Crystal record: LiCuAl2Te4 (I-4)

LiCuAl2Te4 was derived from LiCuAl2Se4 (I-4; itself a constructed crystal) by replacing Se by Te.

Method
The geometry is from r2SCAN (our DFT code, 500 eV cutoff) under symmetry constraints. Single-point runs followed with G0W0@r2SCAN (VASP). Values from PBEsol (VASP) follow a separate relaxation.

Computing times, on virtual CPUs of a shared AMD EPYC server
Method | k-points | One run
r2SCAN (our DFT code) | 6×6×6 | 98 s on 1 CPU
PBEsol (VASP) | 6×6×6 | not given
r2SCAN+D4 (our DFT code) | 6×6×6 | 53 s on 1 CPU
MS0 (VASP) | 6×6×6 | not given
HSE06 (our DFT code) | 4×4×4 | 68 s on 2 CPUs
DD-RSH-CAM (VASP) | 4×4×4 | not given
G0W0@r2SCAN (VASP) | 4×4×4 | not given
evGW@r2SCAN (VASP) | 3×3×3 | not given
One run is the wall time to compute the 8-atom cell from scratch, at fixed geometry with those k-points, plus any analysis of its bands, orbitals and charges, which differs between methods. One run of DD-RSH-CAM (VASP) leaves out the run for its permittivity.

The G0W0@r2SCAN gap is rough, as its basis and k-mesh aren't fully converged. Spin-orbit coupling is left out of the properties listed below, though the crystal holds Te.

Structure
The crystal is tetragonal (I-4). Its primitive cell in fractional coordinates:
a, b, c = 7.428, 7.428, 7.428 Å; α, β, γ = 130.99°, 130.99°, 71.83°
Li 0 0 0
Al 0.5 0.5 0
Al 0.75 0.25 0.5
Cu 0.25 0.75 0.5
Te 0.3817 0.8704 0.995
Te 0.1296 0.1246 0.5113
Te 0.8754 0.3867 0.005
Te 0.6133 0.6183 0.4887

Li has 4 Te at 2.71 Å; Al has 4 Te at 2.63 to 2.64 Å; Cu has 4 Te at 2.61 Å.

Properties
Property | r2SCAN | G0W0@r2SCAN | PBEsol
Band gap (eV) | 2.04 | 2.60 | 1.56
Formation energy (eV/atom) | −0.633 | n/a | −0.470
Volume per atom (Å³) | 28.55 | n/a | 28.00
Mean static permittivity | 8.8 | n/a | 9.9
Bulk modulus (GPa) | n/a | n/a | 42
Harmonic-mean electron mass (m_e) | n/a | n/a | 0.160

In r2SCAN the gap is direct; the valence edge is mainly Te p and Cu d. evGW@r2SCAN tends to overestimate gaps. The self-consistent evGW@r2SCAN in the program VASP gives a band gap of 2.82 eV.

Stability
At 0 K, r2SCAN finds no imaginary vibration at the zone centre.